Relaxed point defects in Nd12Mg45Sc (R3m)

Each is one defect in a periodic cell, named by the atoms that it adds and removes. Nearby atoms may have rearranged, and its site needn't be the most stable one. Unless it was free, the lattice is the bulk crystal's, which may come from another functional.

One interstitial H atom (HMg45Nd12Sc, net moment 1.1 μB), relaxed in r2SCAN with the lattice free:
59
Lattice="5.0917 8.8191 0 5.0917 -8.8191 0 0 23.5176 -16.705" pbc="T T T"
Mg 5.093 26.456 -15.566
Mg 5.093 18.707 -15.281
Mg 3.474 21.511 -15.281
Mg 6.712 21.511 -15.281
Nd 5.093 12.43 -15.074
Nd 3.13 15.831 -15.074
Nd 7.057 15.831 -15.074
H 5.093 14.697 -14.576
Mg 2.457 19.055 -13.565
Mg 7.729 19.055 -13.565
Mg 5.093 23.62 -13.565
Mg 5.093 20.577 -12.665
Mg 5.093 14.697 -12.469
Mg 0.002 17.637 -12.531
Mg 5.093 17.656 -12.513
Mg 2.564 22.037 -12.513
Mg 7.622 22.037 -12.513
Mg 5.093 11.663 -11.565
Mg 2.465 16.215 -11.565
Mg 7.721 16.215 -11.565
Nd 3.061 19.403 -10.037
Nd 7.126 19.403 -10.037
Nd 5.093 22.924 -10.037
Mg 3.495 13.774 -9.793
Mg 6.692 13.774 -9.793
Mg 5.093 16.543 -9.793
Mg 5.093 8.818 -9.518
Mg 5.093 11.757 -8.387
Mg 2.547 16.167 -8.387
Mg 7.64 16.167 -8.387
Sc 5.093 14.697 -7.215
Mg 5.093 6.953 -6.939
Mg 3.478 9.75 -6.939
Mg 6.708 9.75 -6.939
Nd 5.093 0.655 -6.722
Nd 3.115 4.08 -6.722
Nd 7.071 4.08 -6.722
Mg 2.428 7.279 -5.214
Mg 7.758 7.279 -5.214
Mg 5.093 11.895 -5.214
Mg 5.093 8.818 -4.321
Mg 5.093 5.89 -4.185
Mg 2.557 10.282 -4.185
Mg 7.629 10.282 -4.185
Mg 5.093 -2.941 -4.105
Mg 5.093 2.939 -4.083
Mg 5.093 -0.093 -3.185
Mg 2.467 4.454 -3.185
Mg 7.719 4.454 -3.185
Nd 3.066 7.647 -1.678
Nd 7.121 7.647 -1.678
Nd 5.093 11.159 -1.678
Mg 3.478 2.006 -1.439
Mg 6.709 2.006 -1.439
Mg 5.093 4.804 -1.439
Mg 5.093 -2.941 -1.13
Mg 5.093 -0.003 -0.009
Mg 2.546 4.409 -0.009
Mg 7.64 4.409 -0.009
